Relaxed structures from a DFT study of the bcc Mo(110) / 14.2 O atoms per nm² / bcc Mo(110) junction

They can include metastable forms and reference structures, such as a clean host or a free molecule. Learned potentials proposed many of the starting structures, and made any amorphous part.

The stack (Mo80O8), relaxed in r2SCAN under constraints:
88
Lattice="7.7178 0 0 2.5726 7.2764 0 0 0 35" pbc="T T F"
Mo 3.859 0 6.5
Mo 1.286 0.91 6.5
Mo 6.432 1.819 6.5
Mo 3.859 2.729 6.5
Mo 1.286 3.638 6.5
Mo 6.432 4.548 6.5
Mo 3.859 5.457 6.5
Mo 9.004 6.367 6.5
Mo 0 0 8.728
Mo 5.145 0.91 8.728
Mo 2.573 1.819 8.728
Mo 7.718 2.729 8.728
Mo 5.145 3.638 8.728
Mo 2.573 4.548 8.728
Mo 7.718 5.457 8.728
Mo 5.145 6.367 8.728
Mo 3.859 0 10.957
Mo 1.287 0.91 10.957
Mo 6.432 1.819 10.957
Mo 3.859 2.729 10.957
Mo 1.287 3.639 10.957
Mo 6.432 4.548 10.957
Mo 3.859 5.458 10.957
Mo 9.005 6.367 10.957
Mo 0 0 13.19
Mo 5.145 0.909 13.189
Mo 2.572 1.819 13.19
Mo 7.718 2.728 13.189
Mo 5.145 3.638 13.189
Mo 2.572 4.547 13.19
Mo 7.718 5.457 13.189
Mo 5.145 6.367 13.189
Mo 3.862 0 15.37
Mo 1.289 0.91 15.37
Mo 6.435 1.819 15.37
Mo 3.862 2.729 15.37
Mo 1.289 3.639 15.37
Mo 6.434 4.548 15.37
Mo 3.862 5.458 15.37
Mo 9.007 6.367 15.37
O 6.447 0.455 17.001
O 3.874 1.365 17.001
O 1.301 2.274 17.001
O 6.447 3.184 17.001
O 3.874 4.093 17.001
O 9.019 5.003 17.001
O 6.447 5.912 17.001
O 3.874 6.822 17.001
Mo 5.158 0.903 18.634
Mo 2.585 1.812 18.634
Mo 7.73 2.722 18.634
Mo 5.158 3.631 18.634
Mo 2.585 4.541 18.634
Mo 7.73 5.45 18.634
Mo 5.158 6.36 18.634
Mo 2.585 7.269 18.634
Mo 1.298 0.901 20.815
Mo 6.443 1.811 20.815
Mo 3.87 2.72 20.815
Mo 1.298 3.63 20.815
Mo 6.443 4.539 20.815
Mo 3.87 5.449 20.815
Mo 9.015 6.358 20.815
Mo 6.443 7.268 20.815
Mo 5.157 0.901 23.047
Mo 2.585 1.811 23.047
Mo 7.73 2.72 23.047
Mo 5.157 3.63 23.047
Mo 2.585 4.54 23.047
Mo 7.73 5.449 23.047
Mo 5.157 6.359 23.047
Mo 2.585 7.268 23.047
Mo 1.298 0.901 25.276
Mo 6.443 1.811 25.276
Mo 3.871 2.72 25.276
Mo 1.298 3.63 25.276
Mo 6.443 4.539 25.276
Mo 3.871 5.449 25.276
Mo 9.016 6.358 25.276
Mo 6.443 7.268 25.276
Mo 5.157 0.901 27.504
Mo 2.584 1.811 27.504
Mo 7.73 2.72 27.504
Mo 5.157 3.63 27.504
Mo 2.584 4.539 27.504
Mo 7.73 5.449 27.504
Mo 5.157 6.358 27.504
Mo 2.584 7.268 27.504

The stack (Mo80O8), relaxed in r2SCAN under constraints:
88
Lattice="7.7178 0 0 2.5726 7.2764 0 0 0 35" pbc="T T F"
Mo 3.859 0 6.5
Mo 1.286 0.91 6.5
Mo 6.432 1.819 6.5
Mo 3.859 2.729 6.5
Mo 1.286 3.638 6.5
Mo 6.432 4.548 6.5
Mo 3.859 5.457 6.5
Mo 9.004 6.367 6.5
Mo 0 0 8.728
Mo 5.145 0.91 8.728
Mo 2.573 1.819 8.728
Mo 7.718 2.729 8.728
Mo 5.145 3.638 8.728
Mo 2.573 4.548 8.728
Mo 7.718 5.457 8.728
Mo 5.145 6.367 8.728
Mo 3.859 0 10.957
Mo 1.286 0.91 10.957
Mo 6.432 1.819 10.957
Mo 3.859 2.729 10.957
Mo 1.286 3.638 10.957
Mo 6.432 4.548 10.957
Mo 3.859 5.457 10.957
Mo 9.004 6.367 10.957
Mo 0 0 13.189
Mo 5.145 0.91 13.189
Mo 2.573 1.819 13.189
Mo 7.718 2.729 13.189
Mo 5.145 3.638 13.189
Mo 2.572 4.548 13.189
Mo 7.718 5.457 13.189
Mo 5.145 6.367 13.189
Mo 3.859 0 15.37
Mo 1.286 0.91 15.37
Mo 6.431 1.819 15.37
Mo 3.859 2.729 15.37
Mo 1.286 3.638 15.37
Mo 6.432 4.548 15.37
Mo 3.859 5.457 15.37
Mo 9.004 6.367 15.37
O 2.573 0.456 17.003
O 7.718 1.365 17.003
O 5.146 2.275 17.003
O 2.573 3.184 17.003
O 7.718 4.094 17.003
O 5.146 5.003 17.003
O 2.573 5.913 17.003
O 7.718 6.823 17.003
Mo 7.713 0.001 18.633
Mo 5.14 0.911 18.633
Mo 2.568 1.82 18.633
Mo 7.713 2.73 18.633
Mo 5.14 3.639 18.633
Mo 2.568 4.549 18.633
Mo 7.713 5.458 18.633
Mo 5.14 6.368 18.633
Mo 3.852 0.001 20.814
Mo 1.28 0.91 20.814
Mo 6.425 1.82 20.814
Mo 3.852 2.729 20.814
Mo 8.998 3.639 20.814
Mo 6.425 4.548 20.814
Mo 3.852 5.458 20.814
Mo 8.998 6.367 20.814
Mo 7.712 0.001 23.047
Mo 5.139 0.911 23.047
Mo 2.566 1.82 23.047
Mo 7.712 2.73 23.047
Mo 5.139 3.639 23.047
Mo 2.566 4.549 23.047
Mo 7.712 5.458 23.047
Mo 5.139 6.368 23.047
Mo 3.853 0.001 25.276
Mo 1.28 0.91 25.276
Mo 6.425 1.82 25.276
Mo 3.853 2.73 25.276
Mo 8.998 3.639 25.276
Mo 6.425 4.549 25.276
Mo 3.853 5.458 25.276
Mo 8.998 6.368 25.276
Mo 7.711 0.001 27.504
Mo 5.139 0.91 27.504
Mo 2.566 1.82 27.504
Mo 7.711 2.73 27.504
Mo 5.139 3.639 27.504
Mo 2.566 4.549 27.504
Mo 7.711 5.458 27.504
Mo 5.139 6.368 27.504

The stack (Mo80O8), relaxed in r2SCAN under constraints:
88
Lattice="7.7178 0 0 2.5726 7.2764 0 0 0 35" pbc="T T F"
Mo 3.859 0 6.5
Mo 1.286 0.91 6.5
Mo 6.432 1.819 6.5
Mo 3.859 2.729 6.5
Mo 1.286 3.638 6.5
Mo 6.432 4.548 6.5
Mo 3.859 5.457 6.5
Mo 9.004 6.367 6.5
Mo 0 0 8.728
Mo 5.145 0.91 8.728
Mo 2.573 1.819 8.728
Mo 7.718 2.729 8.728
Mo 5.145 3.638 8.728
Mo 2.573 4.548 8.728
Mo 7.718 5.457 8.728
Mo 5.145 6.367 8.728
Mo 3.86 0.001 10.95
Mo 1.287 0.911 10.95
Mo 6.432 1.82 10.95
Mo 3.86 2.73 10.95
Mo 1.287 3.64 10.95
Mo 6.432 4.549 10.95
Mo 3.86 5.459 10.95
Mo 9.005 6.368 10.95
Mo 5.162 0.885 13.191
Mo 2.59 1.794 13.191
Mo 7.735 2.704 13.191
Mo 5.162 3.613 13.191
Mo 2.59 4.523 13.191
Mo 7.735 5.432 13.191
Mo 5.162 6.342 13.191
Mo 2.59 7.251 13.191
Mo 1.368 0.793 15.42
Mo 6.513 1.703 15.42
Mo 3.941 2.612 15.42
Mo 1.368 3.522 15.42
Mo 6.513 4.432 15.42
Mo 3.941 5.341 15.42
Mo 9.086 6.251 15.42
Mo 6.513 7.16 15.42
O 7.42 0.418 16.721
O 4.848 1.327 16.721
O 2.275 2.237 16.721
O 7.42 3.146 16.721
O 4.848 4.056 16.721
O 2.275 4.965 16.721
O 7.42 5.875 16.721
O 4.848 6.784 16.721
Mo 7.445 0.384 18.824
Mo 4.872 1.294 18.824
Mo 2.3 2.203 18.824
Mo 7.445 3.113 18.824
Mo 4.872 4.022 18.824
Mo 2.3 4.932 18.824
Mo 7.445 5.841 18.824
Mo 4.872 6.751 18.824
Mo 3.585 0.387 21.007
Mo 1.012 1.297 21.007
Mo 6.158 2.206 21.007
Mo 3.585 3.116 21.007
Mo 8.73 4.025 21.007
Mo 6.158 4.935 21.007
Mo 3.585 5.845 21.007
Mo 8.73 6.754 21.007
Mo 7.442 0.389 23.231
Mo 4.869 1.299 23.231
Mo 2.297 2.208 23.231
Mo 7.442 3.118 23.231
Mo 4.869 4.027 23.231
Mo 2.297 4.937 23.231
Mo 7.442 5.847 23.231
Mo 4.869 6.756 23.231
Mo 3.583 0.39 25.456
Mo 1.01 1.299 25.456
Mo 6.156 2.209 25.456
Mo 3.583 3.118 25.456
Mo 8.728 4.028 25.456
Mo 6.156 4.938 25.456
Mo 3.583 5.847 25.456
Mo 8.728 6.757 25.456
Mo 7.442 0.39 27.684
Mo 4.869 1.299 27.684
Mo 2.297 2.209 27.684
Mo 7.442 3.118 27.684
Mo 4.869 4.028 27.684
Mo 2.297 4.938 27.684
Mo 7.442 5.847 27.684
Mo 4.869 6.757 27.684

The stack (Mo80O8), relaxed in r2SCAN under constraints:
88
Lattice="7.7178 0 0 2.5726 7.2764 0 0 0 35" pbc="T T F"
Mo 3.859 0 6.5
Mo 1.286 0.91 6.5
Mo 6.432 1.819 6.5
Mo 3.859 2.729 6.5
Mo 1.286 3.638 6.5
Mo 6.432 4.548 6.5
Mo 3.859 5.457 6.5
Mo 9.004 6.367 6.5
Mo 0 0 8.728
Mo 5.145 0.91 8.728
Mo 2.573 1.819 8.728
Mo 7.718 2.729 8.728
Mo 5.145 3.638 8.728
Mo 2.573 4.548 8.728
Mo 7.718 5.457 8.728
Mo 5.145 6.367 8.728
Mo 1.289 0.912 10.952
Mo 6.435 1.822 10.95
Mo 3.86 2.734 10.954
Mo 1.291 3.644 10.95
Mo 6.436 4.551 10.953
Mo 3.861 5.462 10.954
Mo 9.004 6.373 10.957
Mo 6.432 7.272 10.965
Mo 0.008 0.007 13.18
Mo 5.143 0.927 13.177
Mo 2.571 1.831 13.201
Mo 7.713 2.735 13.171
Mo 5.122 3.645 13.174
Mo 2.555 4.557 13.199
Mo 7.707 5.45 13.215
Mo 5.151 6.389 13.202
Mo 6.445 1.904 15.282
Mo 9.011 6.491 15.318
Mo 3.9 0.038 15.383
Mo 3.841 2.767 15.377
Mo 6.403 4.503 15.422
Mo 3.887 5.469 15.376
Mo 1.323 0.994 15.497
Mo 8.965 3.565 15.452
O 2.844 4.162 16.621
O 2.914 6.752 16.618
O 2.659 0.491 17.01
O 7.74 4.219 17.011
O 5.236 5.117 17.041
O 7.73 6.88 16.98
O 6.855 1.54 17.398
O 4.387 2.335 17.402
Mo 2.625 1.917 18.523
Mo 0.114 0.131 18.643
Mo 5.276 0.992 18.645
Mo 7.951 2.846 18.568
Mo 7.912 5.574 18.601
Mo 5.239 6.448 18.64
Mo 5.169 3.776 18.703
Mo 2.637 4.667 18.739
Mo 3.98 0.105 20.815
Mo 1.421 1.018 20.82
Mo 6.573 1.941 20.822
Mo 3.993 2.829 20.84
Mo 6.589 4.659 20.805
Mo 3.987 5.569 20.846
Mo 9.15 6.495 20.849
Mo 1.425 3.75 20.852
Mo 0.14 0.104 23.067
Mo 5.285 1.013 23.068
Mo 2.714 1.921 23.069
Mo 7.856 2.83 23.071
Mo 5.283 3.744 23.064
Mo 2.713 4.65 23.072
Mo 7.859 5.559 23.069
Mo 5.295 6.469 23.055
Mo 4.003 0.104 25.293
Mo 1.431 1.013 25.293
Mo 6.576 1.923 25.293
Mo 4.003 2.833 25.293
Mo 1.431 3.742 25.293
Mo 6.576 4.652 25.293
Mo 4.003 5.561 25.293
Mo 9.148 6.471 25.293
Mo 0.144 0.104 27.521
Mo 5.29 1.013 27.521
Mo 2.717 1.923 27.521
Mo 7.862 2.833 27.521
Mo 5.29 3.742 27.521
Mo 2.717 4.652 27.521
Mo 7.862 5.561 27.521
Mo 5.29 6.471 27.521

The stack (Mo80O8), relaxed in r2SCAN under constraints:
88
Lattice="7.7178 0 0 2.5726 7.2764 0 0 0 35" pbc="T T F"
Mo 3.859 0 6.5
Mo 1.286 0.91 6.5
Mo 6.432 1.819 6.5
Mo 3.859 2.729 6.5
Mo 1.286 3.638 6.5
Mo 6.432 4.548 6.5
Mo 3.859 5.457 6.5
Mo 9.004 6.367 6.5
Mo 0 0 8.728
Mo 5.145 0.91 8.728
Mo 2.573 1.819 8.728
Mo 7.718 2.729 8.728
Mo 5.145 3.638 8.728
Mo 2.573 4.548 8.728
Mo 7.718 5.457 8.728
Mo 5.145 6.367 8.728
Mo 3.854 0 10.942
Mo 1.294 0.908 10.953
Mo 6.436 1.821 10.953
Mo 3.863 2.733 10.963
Mo 9.004 3.642 10.955
Mo 6.429 4.553 10.951
Mo 3.858 5.457 10.952
Mo 9.006 6.368 10.959
Mo 0.001 0.004 13.182
Mo 5.144 0.924 13.196
Mo 2.557 1.838 13.188
Mo 7.716 2.732 13.162
Mo 5.125 3.659 13.21
Mo 2.562 4.562 13.228
Mo 7.707 5.474 13.18
Mo 5.128 6.384 13.2
Mo 6.405 1.787 15.297
Mo 3.74 0.058 15.359
Mo 1.22 1.001 15.388
Mo 3.857 2.732 15.394
Mo 1.314 3.67 15.395
Mo 6.534 4.585 15.354
Mo 3.849 5.628 15.449
Mo 8.911 6.426 15.373
O 5.596 3.121 16.689
O 2.994 4.069 16.748
O 5.602 5.733 16.736
O 8.102 4.89 16.804
O 6.297 0.511 17.152
O 3.687 1.332 17.208
O 3.651 6.944 17.22
O 1.085 2.279 17.267
Mo 5.405 7.049 18.507
Mo 7.865 0.815 18.602
Mo 5.367 1.731 18.561
Mo 2.824 2.668 18.562
Mo 5.461 4.4 18.568
Mo 2.941 5.343 18.597
Mo 8.061 6.252 18.583
Mo 7.994 3.613 18.659
Mo 4.119 0.839 20.728
Mo 1.556 1.742 20.746
Mo 6.683 2.669 20.794
Mo 4.124 3.563 20.768
Mo 9.255 4.477 20.761
Mo 6.68 5.397 20.775
Mo 4.126 6.293 20.756
Mo 9.264 7.203 20.776
Mo 7.969 0.848 23.005
Mo 5.395 1.759 23.001
Mo 2.818 2.668 22.993
Mo 7.963 3.58 23.004
Mo 5.386 4.493 23.004
Mo 2.827 5.401 23.014
Mo 7.965 6.309 22.998
Mo 5.396 7.221 23.005
Mo 4.108 0.853 25.229
Mo 1.535 1.763 25.229
Mo 6.68 2.673 25.229
Mo 4.108 3.582 25.229
Mo 9.253 4.492 25.229
Mo 6.68 5.401 25.229
Mo 4.108 6.311 25.229
Mo 9.253 7.22 25.229
Mo 7.966 0.853 27.457
Mo 5.394 1.763 27.457
Mo 2.821 2.673 27.457
Mo 7.966 3.582 27.457
Mo 5.394 4.492 27.457
Mo 2.821 5.401 27.457
Mo 7.966 6.311 27.457
Mo 5.394 7.22 27.457

The stack (Mo79O8), relaxed in r2SCAN under constraints:
87
Lattice="7.7178 0 0 2.5726 7.2764 0 0 0 35" pbc="T T F"
Mo 3.859 0 6.5
Mo 1.286 0.91 6.5
Mo 6.432 1.819 6.5
Mo 3.859 2.729 6.5
Mo 1.286 3.638 6.5
Mo 6.432 4.548 6.5
Mo 3.859 5.457 6.5
Mo 9.004 6.367 6.5
Mo 0 0 8.728
Mo 5.145 0.91 8.728
Mo 2.573 1.819 8.728
Mo 7.718 2.729 8.728
Mo 5.145 3.638 8.728
Mo 2.573 4.548 8.728
Mo 7.718 5.457 8.728
Mo 5.145 6.367 8.728
Mo 3.87 -0.001 10.948
Mo 1.303 0.917 10.945
Mo 6.441 1.824 10.954
Mo 3.869 2.741 10.958
Mo 1.294 3.643 10.954
Mo 6.439 4.554 10.951
Mo 3.866 5.465 10.958
Mo 9.018 6.376 10.952
Mo 5.137 0.906 13.198
Mo 2.576 1.79 13.18
Mo 7.732 2.696 13.165
Mo 5.148 3.612 13.207
Mo 2.596 4.515 13.219
Mo 7.724 5.428 13.174
Mo 5.146 6.346 13.182
Mo 2.584 7.242 13.213
Mo 6.574 4.554 15.305
Mo 9.115 6.31 15.349
Mo 1.454 0.883 15.414
Mo 6.506 1.763 15.375
Mo 1.357 3.569 15.395
Mo 4.023 5.377 15.439
Mo 6.552 7.219 15.404
Mo 3.843 2.612 15.503
O 7.385 0.445 16.719
O 4.88 1.349 16.756
O 2.068 2.307 16.846
O 7.205 3.203 16.769
O 2.09 4.999 16.798
O 7.235 5.898 16.853
O 4.745 6.856 16.901
O 4.528 3.979 16.974
Mo 5.998 0.869 18.545
Mo 5.987 3.705 18.527
Mo 3.356 7.226 18.536
Mo 8.518 2.794 18.553
Mo 3.346 4.591 18.575
Mo 8.537 5.481 18.568
Mo 5.976 6.328 18.569
Mo 4.659 0.034 20.676
Mo 2.092 0.912 20.672
Mo 7.248 1.834 20.66
Mo 4.684 2.752 20.668
Mo 2.115 3.634 20.689
Mo 7.256 4.567 20.739
Mo 4.673 5.469 20.705
Mo 9.812 6.38 20.744
Mo 0.822 0.026 22.914
Mo 5.962 0.925 22.937
Mo 3.388 1.832 22.923
Mo 8.531 2.74 22.938
Mo 5.954 3.639 22.913
Mo 3.388 4.559 22.936
Mo 8.531 5.472 22.932
Mo 5.961 6.384 22.934
Mo 4.674 0.013 25.155
Mo 2.101 0.923 25.155
Mo 7.246 1.832 25.155
Mo 4.674 2.742 25.155
Mo 2.101 3.652 25.155
Mo 7.246 4.561 25.155
Mo 4.674 5.471 25.155
Mo 9.819 6.38 25.155
Mo 0.815 0.013 27.383
Mo 5.96 0.923 27.383
Mo 3.388 1.832 27.383
Mo 8.533 2.742 27.383
Mo 5.96 3.652 27.383
Mo 3.388 4.561 27.383
Mo 8.533 5.471 27.383
Mo 5.96 6.38 27.383

The stack (Mo80O8), relaxed in r2SCAN under constraints:
88
Lattice="7.7178 0 0 2.5726 7.2764 0 0 0 35" pbc="T T F"
Mo 3.859 0 6.5
Mo 1.286 0.91 6.5
Mo 6.432 1.819 6.5
Mo 3.859 2.729 6.5
Mo 1.286 3.638 6.5
Mo 6.432 4.548 6.5
Mo 3.859 5.457 6.5
Mo 9.004 6.367 6.5
Mo 0 0 8.728
Mo 5.145 0.91 8.728
Mo 2.573 1.819 8.728
Mo 7.718 2.729 8.728
Mo 5.145 3.638 8.728
Mo 2.573 4.548 8.728
Mo 7.718 5.457 8.728
Mo 5.145 6.367 8.728
Mo 3.863 0.004 10.946
Mo 1.291 0.909 10.949
Mo 1.286 3.638 10.945
Mo 6.434 4.547 10.948
Mo 3.867 5.463 10.95
Mo 6.437 1.825 10.956
Mo 3.862 2.729 10.959
Mo 9.008 6.371 10.958
Mo 5.178 0.891 13.214
Mo 2.594 1.804 13.183
Mo 7.726 2.694 13.195
Mo 5.174 3.62 13.198
Mo 2.577 4.511 13.203
Mo 7.73 5.431 13.174
Mo 5.157 6.333 13.183
Mo 2.585 7.258 13.19
Mo 1.336 0.873 15.431
Mo 3.983 2.666 15.389
Mo 1.358 3.579 15.393
Mo 3.975 5.389 15.402
Mo 9.065 6.242 15.384
Mo 6.45 7.134 15.367
Mo 6.522 1.764 15.491
Mo 6.578 4.407 15.483
O 7.449 0.329 16.635
O 4.694 1.244 16.636
O 2.294 2.324 16.69
O 4.867 4.11 16.723
O 2.28 4.995 16.691
O 7.422 5.926 16.698
O 4.844 6.853 16.715
O 6.532 2.211 17.734
Mo 4.82 1.484 18.745
Mo 7.462 0.621 18.78
Mo 2.314 2.413 18.784
Mo 4.853 4.285 18.81
Mo 2.327 5.143 18.809
Mo 7.466 6.052 18.794
Mo 4.872 6.991 18.819
Mo 7.529 3.444 18.889
Mo 3.626 0.637 20.991
Mo 1.058 1.545 20.999
Mo 6.211 2.476 21.003
Mo 3.632 3.357 20.981
Mo 8.799 4.3 21.027
Mo 6.193 5.199 21.002
Mo 3.629 6.095 20.997
Mo 8.776 7.025 20.963
Mo 7.486 0.636 23.217
Mo 4.912 1.546 23.22
Mo 2.343 2.451 23.23
Mo 7.486 3.369 23.225
Mo 4.91 4.278 23.222
Mo 2.339 5.182 23.214
Mo 7.485 6.098 23.23
Mo 4.914 7.004 23.222
Mo 3.631 0.64 25.448
Mo 1.059 1.55 25.448
Mo 6.204 2.46 25.448
Mo 3.631 3.369 25.448
Mo 8.776 4.279 25.448
Mo 6.204 5.188 25.448
Mo 3.631 6.098 25.448
Mo 8.776 7.007 25.448
Mo 7.49 0.64 27.676
Mo 4.918 1.55 27.676
Mo 2.345 2.46 27.676
Mo 7.49 3.369 27.676
Mo 4.918 4.279 27.676
Mo 2.345 5.188 27.676
Mo 7.49 6.098 27.676
Mo 4.918 7.007 27.676

The stack (Mo79O8), relaxed in r2SCAN under constraints:
87
Lattice="7.7178 0 0 2.5726 7.2764 0 0 0 35" pbc="T T F"
Mo 3.859 0 6.5
Mo 1.286 0.91 6.5
Mo 6.432 1.819 6.5
Mo 3.859 2.729 6.5
Mo 1.286 3.638 6.5
Mo 6.432 4.548 6.5
Mo 3.859 5.457 6.5
Mo 9.004 6.367 6.5
Mo 0 0 8.728
Mo 5.145 0.91 8.728
Mo 2.573 1.819 8.728
Mo 7.718 2.729 8.728
Mo 5.145 3.638 8.728
Mo 2.573 4.548 8.728
Mo 7.718 5.457 8.728
Mo 5.145 6.367 8.728
Mo 1.287 0.909 10.945
Mo 3.861 2.73 10.943
Mo 1.288 3.635 10.949
Mo 6.429 4.549 10.949
Mo 6.425 1.818 10.965
Mo 3.861 5.462 10.964
Mo 9.005 6.371 10.951
Mo 6.432 7.276 10.954
Mo 7.709 0.032 13.194
Mo 5.129 0.932 13.204
Mo 2.574 1.817 13.191
Mo 7.706 2.765 13.169
Mo 5.118 3.655 13.193
Mo 2.542 4.571 13.171
Mo 7.692 5.496 13.209
Mo 5.13 6.39 13.203
Mo 1.267 1.001 15.401
Mo 6.409 1.956 15.398
Mo 3.789 2.785 15.4
Mo 8.921 3.759 15.386
Mo 6.327 4.681 15.4
Mo 3.743 5.526 15.397
Mo 8.918 6.516 15.401
O 7.969 5.108 16.636
O 5.641 0.565 16.721
O 2.882 1.386 16.657
O 8.074 2.333 16.706
O 5.44 3.172 16.698
O 2.831 4.085 16.706
O 5.311 5.789 16.719
O 2.919 6.845 16.696
Mo 5.466 0.517 18.701
Mo 2.893 1.37 18.653
Mo 5.417 5.933 18.698
Mo 8.028 2.326 18.779
Mo 5.446 3.218 18.767
Mo 2.856 4.124 18.775
Mo 8.008 5.046 18.764
Mo 2.872 6.85 18.77
Mo 1.594 0.479 20.927
Mo 6.732 1.401 20.942
Mo 4.162 2.299 20.93
Mo 1.595 3.205 20.931
Mo 6.729 4.136 20.94
Mo 4.159 5.036 20.944
Mo 9.296 5.949 20.937
Mo 6.728 6.861 20.941
Mo 5.445 0.485 23.154
Mo 2.873 1.397 23.157
Mo 8.019 2.304 23.157
Mo 5.446 3.214 23.159
Mo 2.876 4.125 23.157
Mo 8.022 5.03 23.157
Mo 5.449 5.945 23.154
Mo 2.875 6.853 23.159
Mo 1.589 0.485 25.382
Mo 6.734 1.394 25.382
Mo 4.161 2.304 25.382
Mo 1.589 3.213 25.382
Mo 6.734 4.123 25.382
Mo 4.161 5.033 25.382
Mo 9.307 5.942 25.382
Mo 6.734 6.852 25.382
Mo 5.448 0.485 27.61
Mo 2.875 1.394 27.61
Mo 8.02 2.304 27.61
Mo 5.448 3.213 27.61
Mo 2.875 4.123 27.61
Mo 8.02 5.033 27.61
Mo 5.448 5.942 27.61
Mo 2.875 6.852 27.61

The stack (Mo79O8), relaxed in r2SCAN under constraints:
87
Lattice="7.7178 0 0 2.5726 7.2764 0 0 0 35" pbc="T T F"
Mo 3.859 0 6.5
Mo 1.286 0.91 6.5
Mo 6.432 1.819 6.5
Mo 3.859 2.729 6.5
Mo 1.286 3.638 6.5
Mo 6.432 4.548 6.5
Mo 3.859 5.457 6.5
Mo 9.004 6.367 6.5
Mo 0 0 8.728
Mo 5.145 0.91 8.728
Mo 2.573 1.819 8.728
Mo 7.718 2.729 8.728
Mo 5.145 3.638 8.728
Mo 2.573 4.548 8.728
Mo 7.718 5.457 8.728
Mo 5.145 6.367 8.728
Mo 9.002 3.645 10.949
Mo 3.854 0 10.96
Mo 1.289 0.906 10.956
Mo 6.432 1.819 10.958
Mo 3.864 2.731 10.952
Mo 6.436 4.553 10.958
Mo 3.855 5.463 10.958
Mo 9.011 6.365 10.951
Mo 5.167 0.885 13.157
Mo 2.55 1.832 13.158
Mo 7.718 2.729 13.172
Mo 5.119 3.664 13.184
Mo 2.564 4.561 13.195
Mo 7.69 5.465 13.199
Mo 5.145 6.374 13.245
Mo 2.573 7.263 13.225
Mo 3.933 2.634 15.245
Mo 3.843 0.105 15.349
Mo 6.448 1.951 15.345
Mo 9.01 3.714 15.344
Mo 1.282 0.955 15.372
Mo 6.423 4.509 15.4
Mo 9.022 6.422 15.382
Mo 3.7 5.378 15.583
O 2.938 3.628 16.69
O 5.342 5.388 16.987
O 7.711 6.998 17.048
O 2.606 0.817 17.062
O 7.624 1.481 17.082
O 7.755 4.226 17.162
O 2.458 6.106 17.155
Mo 5.782 1.294 18.343
Mo 3.355 2.326 18.325
Mo 5.955 4.033 18.422
Mo 0.787 0.207 18.492
Mo 8.52 5.703 18.503
Mo 6.015 6.826 18.451
Mo 8.351 2.841 18.561
O 4.032 4.082 19.207
Mo 2.15 1.131 20.636
Mo 2.145 3.861 20.593
Mo 7.281 4.776 20.641
Mo 4.702 5.673 20.571
Mo 9.843 6.603 20.625
Mo 4.699 0.232 20.664
Mo 7.265 2.036 20.661
Mo 4.758 2.873 20.713
Mo 0.863 0.195 22.874
Mo 6.012 1.077 22.915
Mo 3.429 2.013 22.887
Mo 8.587 2.932 22.861
Mo 6.007 3.834 22.887
Mo 3.427 4.741 22.868
Mo 8.584 5.647 22.888
Mo 5.989 6.553 22.865
Mo 4.722 0.189 25.105
Mo 2.15 1.099 25.105
Mo 7.295 2.009 25.105
Mo 4.722 2.918 25.105
Mo 2.15 3.828 25.105
Mo 7.295 4.737 25.105
Mo 4.722 5.647 25.105
Mo 9.867 6.556 25.105
Mo 0.863 0.189 27.333
Mo 6.009 1.099 27.333
Mo 3.436 2.009 27.333
Mo 8.581 2.918 27.333
Mo 6.009 3.828 27.333
Mo 3.436 4.737 27.333
Mo 8.581 5.647 27.333
Mo 6.009 6.556 27.333

The stack (Mo79O8), relaxed in r2SCAN under constraints:
87
Lattice="7.7178 0 0 2.5726 7.2764 0 0 0 35" pbc="T T F"
Mo 3.859 0 6.5
Mo 1.286 0.91 6.5
Mo 6.432 1.819 6.5
Mo 3.859 2.729 6.5
Mo 1.286 3.638 6.5
Mo 6.432 4.548 6.5
Mo 3.859 5.457 6.5
Mo 9.004 6.367 6.5
Mo 0 0 8.728
Mo 5.145 0.91 8.728
Mo 2.573 1.819 8.728
Mo 7.718 2.729 8.728
Mo 5.145 3.638 8.728
Mo 2.573 4.548 8.728
Mo 7.718 5.457 8.728
Mo 5.145 6.367 8.728
Mo 1.286 0.909 10.949
Mo 3.859 2.727 10.949
Mo 9.003 3.637 10.95
Mo 6.431 4.547 10.949
Mo 3.859 5.458 10.95
Mo 9.003 6.367 10.949
Mo 6.432 1.819 10.953
Mo 6.431 7.275 10.953
Mo 7.701 0.026 13.194
Mo 5.126 0.937 13.194
Mo 2.551 1.845 13.192
Mo 7.697 2.756 13.191
Mo 5.129 3.668 13.192
Mo 2.554 4.573 13.186
Mo 7.7 5.482 13.194
Mo 5.126 6.395 13.19
Mo 3.773 0.11 15.42
Mo 1.203 1.034 15.417
Mo 6.36 1.94 15.421
Mo 3.775 2.852 15.411
Mo 8.949 3.768 15.432
Mo 6.346 4.67 15.417
Mo 3.758 5.555 15.431
Mo 8.915 6.496 15.409
O 2.869 4.133 16.646
O 5.441 0.495 16.71
O 2.869 1.409 16.727
O 8.042 2.33 16.734
O 5.437 3.226 16.728
O 8.026 5.044 16.736
O 5.417 5.932 16.734
O 2.864 6.85 16.736
Mo 5.423 0.521 18.824
Mo 2.887 1.368 18.799
Mo 7.947 2.291 18.815
Mo 5.47 3.194 18.8
Mo 7.966 5.119 18.803
Mo 5.485 6.011 18.815
Mo 2.818 6.936 18.801
Mo 1.566 3.236 20.92
Mo 4.15 5.066 20.92
Mo 1.57 0.512 20.959
Mo 6.711 1.42 20.995
Mo 4.128 2.353 20.955
Mo 6.717 4.152 20.957
Mo 9.303 5.952 20.956
Mo 6.72 6.885 20.995
Mo 5.431 0.512 23.187
Mo 2.858 1.421 23.184
Mo 8.015 2.338 23.172
Mo 5.432 3.241 23.183
Mo 2.858 4.151 23.173
Mo 8.002 5.059 23.184
Mo 5.419 5.962 23.172
Mo 2.858 6.88 23.184
Mo 1.572 0.512 25.405
Mo 6.717 1.421 25.405
Mo 4.144 2.331 25.405
Mo 1.572 3.241 25.405
Mo 6.717 4.15 25.405
Mo 4.144 5.06 25.405
Mo 9.29 5.969 25.405
Mo 6.717 6.879 25.405
Mo 5.431 0.512 27.633
Mo 2.858 1.421 27.633
Mo 8.003 2.331 27.633
Mo 5.431 3.241 27.633
Mo 2.858 4.15 27.633
Mo 8.003 5.06 27.633
Mo 5.431 5.969 27.633
Mo 2.858 6.879 27.633
